Relaxed surfaces of SnSb2Bi2 (P-3m1)

Miller indices refer to the conventional cell with roughly a = 4.5 Å, c = 27.8 Å. A slab's termination, or an adsorbate's site, needn't be the most stable one. Unless it was free, the lattice is the bulk crystal's, which may come from another functional.

A (0001) slab (6 Bi, 6 Sb and 3 Sn atoms), relaxed in r2SCAN with the first 9 atoms held:
15
Lattice="4.4564 0 0 -2.2282 3.8594 0 0 0 40.1507" pbc="T T F"
Sb 0 2.573 13.035
Sn 2.228 1.286 15.153
Sb 0 0 16.65
Bi 0 2.573 18.698
Sb 2.228 1.286 20.416
Sn 0 0 22.186
Sb 0 2.573 23.957
Bi 2.228 1.286 25.675
Sb 0 0 27.723
Bi 0 2.573 7.176
Bi 2.228 1.286 8.823
Bi 0 0 11.461
Sn 0 2.573 29.206
Sb 2.228 1.286 31.392
Bi 0 0 32.967

A (0001) slab (6 Bi, 6 Sb and 3 Sn atoms), relaxed in r2SCAN with the first 9 atoms held:
15
Lattice="4.4564 0 0 -2.2282 3.8594 0 0 0 40.5944" pbc="T T F"
Sb 2.228 1.286 12.493
Sn 0 0 14.263
Sb 0 2.573 16.033
Bi 2.228 1.286 17.751
Sb 0 0 19.799
Sn 0 2.573 21.296
Sb 2.228 1.286 23.415
Bi 0 0 24.997
Bi 0 2.573 27.56
Sn 2.228 1.286 7.199
Sb 0 0 8.69
Bi 0 2.573 10.793
Bi 2.228 1.286 29.204
Bi 0 0 31.878
Sb 0 2.573 33.433

A (01-15) slab (24 Bi, 24 Sb and 12 Sn atoms), relaxed in r2SCAN with the first 30 atoms held:
60
Lattice="4.4564 0 0 -2.2282 34.2142 0 0 0 24.6606" pbc="T T F"
Bi 2.228 16.643 10.417
Sn 2.228 21.151 10.454
Sb 0 18.676 10.587
Bi 2.228 25.529 10.58
Bi 2.228 11.706 10.674
Sb 0 23.112 10.672
Sb 0 27.673 10.673
Sn 2.228 29.861 10.737
Sb 2.228 2.395 10.801
Bi 0 13.802 10.8
Sb 0 32.048 10.801
Sb 2.228 6.832 10.887
Bi 2.228 34.192 10.894
Sn 0 4.357 11.019
Bi 0 8.864 11.057
Bi 0 18.82 13.604
Sn 0 23.328 13.641
Sb 2.228 20.852 13.774
Bi 0 27.706 13.766
Bi 0 13.882 13.861
Sb 2.228 25.289 13.859
Sb 2.228 29.85 13.86
Sn 0 32.037 13.924
Sb 0 0.011 13.988
Sb 0 4.572 13.988
Bi 2.228 15.978 13.987
Bi 2.228 2.155 14.081
Sb 0 9.008 14.074
Sn 2.228 6.533 14.206
Bi 2.228 11.041 14.244
Sb 2.228 16.268 7.475
Sb 2.228 20.875 7.547
Sb 2.228 25.49 7.533
Bi 0 14.296 7.648
Bi 0 23.456 7.632
Bi 2.228 11.325 7.657
Sn 0 18.981 7.651
Sn 0 27.847 7.726
Sb 2.228 29.891 7.724
Sb 0 0.144 7.774
Bi 0 32.08 7.793
Sn 2.228 2.115 7.865
Bi 2.228 6.523 7.899
Bi 0 9.294 7.866
Sb 0 4.556 8.035
Sb 0 23.128 16.625
Bi 0 18.391 16.795
Bi 2.228 21.161 16.761
Sn 2.228 25.569 16.795
Sb 0 27.54 16.887
Bi 2.228 29.818 16.868
Sb 0 32.008 16.937
Sn 2.228 34.052 16.934
Bi 0 4.228 17.028
Sn 0 8.703 17.01
Bi 0 13.389 17.013
Bi 2.228 16.359 17.004
Sb 2.228 2.195 17.128
Sb 2.228 6.809 17.114
Sb 2.228 11.416 17.185

A (01-11) slab (18 Bi, 18 Sb and 9 Sn atoms), relaxed in r2SCAN with the first 17 atoms held:
45
Lattice="4.4564 0 0 -2.2282 28.5156 0 0 0 25.6458" pbc="T T F"
Sb 2.228 27.11 10.768
Sb 2.228 6.008 11.054
Bi 0 13.871 11.278
Sn 2.228 21.895 11.48
Sn 2.228 0.522 11.803
Sn 0 7.665 12.126
Bi 2.228 15.689 12.328
Sb 0 23.553 12.552
Sb 0 2.451 12.838
Sb 2.228 9.938 13.114
Bi 0 18.402 13.256
Bi 2.228 25.756 13.55
Bi 2.228 4.327 13.88
Bi 0 11.68 14.174
Sb 2.228 20.144 14.316
Sb 0 27.632 14.592
Sb 0 6.53 14.878
Sb 0 5.296 7.092
Bi 2.228 12.727 7.413
Sn 0 21.2 7.848
Sn 0 0.108 8.176
Sn 2.228 6.875 8.192
Bi 0 14.594 8.289
Sb 2.228 22.901 8.771
Sb 2.228 1.809 9.19
Sb 0 9.16 9.396
Bi 2.228 17.489 9.646
Bi 0 4.078 9.723
Bi 0 25.157 9.914
Bi 2.228 11.048 10.003
Sb 0 19.385 10.242
Sn 0 0.962 15.324
Bi 2.228 14.595 15.386
Sn 0 22.716 15.569
Sn 2.228 8.368 15.652
Bi 0 16.569 16.018
Sb 2.228 24.427 16.255
Sb 2.228 3.159 16.785
Sb 0 10.889 17.059
Bi 2.228 19.285 17.174
Bi 0 4.993 17.486
Bi 0 26.925 17.571
Bi 2.228 12.689 17.867
Sb 0 21.083 17.962
Sb 0 0.328 18.135

A (01-13) slab (18 Bi, 18 Sb and 9 Sn atoms), relaxed in r2SCAN with the first 19 atoms held:
45
Lattice="4.4564 0 0 -2.2282 30.5335 0 0 0 27.7462" pbc="T T F"
Sb 0 5.123 11.774
Sn 2.228 22.074 11.778
Sn 2.228 6.996 12.397
Sb 0 23.947 12.401
Sb 0 9.444 12.784
Bi 2.228 26.33 12.815
Bi 2.228 11.396 13.374
Sb 0 28.407 13.354
Bi 0 14.255 13.593
Sn 0 0 13.873
Bi 2.228 16.279 14.154
Sb 2.228 2.126 14.392
Bi 0 19.138 14.372
Bi 0 4.203 14.931
Sb 2.228 21.09 14.963
Sb 2.228 6.586 15.345
Sn 0 23.538 15.35
Sn 0 8.459 15.968
Sb 2.228 25.411 15.972
Bi 0 15.328 7.489
Sb 2.228 17.23 7.875
Sn 0 20.324 8.251
Sb 2.228 22.117 8.898
Bi 0 24.896 9.499
Sb 2.228 26.899 9.79
Bi 2.228 12.059 10.305
Bi 0 14.156 10.411
Sn 0 29.239 10.447
Sb 0 0.68 10.903
Bi 2.228 17.337 10.899
Sb 0 19.339 11.008
Bi 2.228 2.819 11.436
Bi 0 27.715 16.31
Sb 2.228 11.195 16.738
Bi 0 13.197 16.847
Sb 2.228 29.853 16.843
Sn 2.228 1.295 17.299
Bi 2.228 16.378 17.335
Bi 0 18.474 17.441
Sb 0 3.635 17.956
Bi 2.228 5.638 18.247
Sb 0 8.417 18.848
Sn 2.228 10.209 19.495
Sb 0 13.303 19.871
Bi 2.228 15.205 20.257
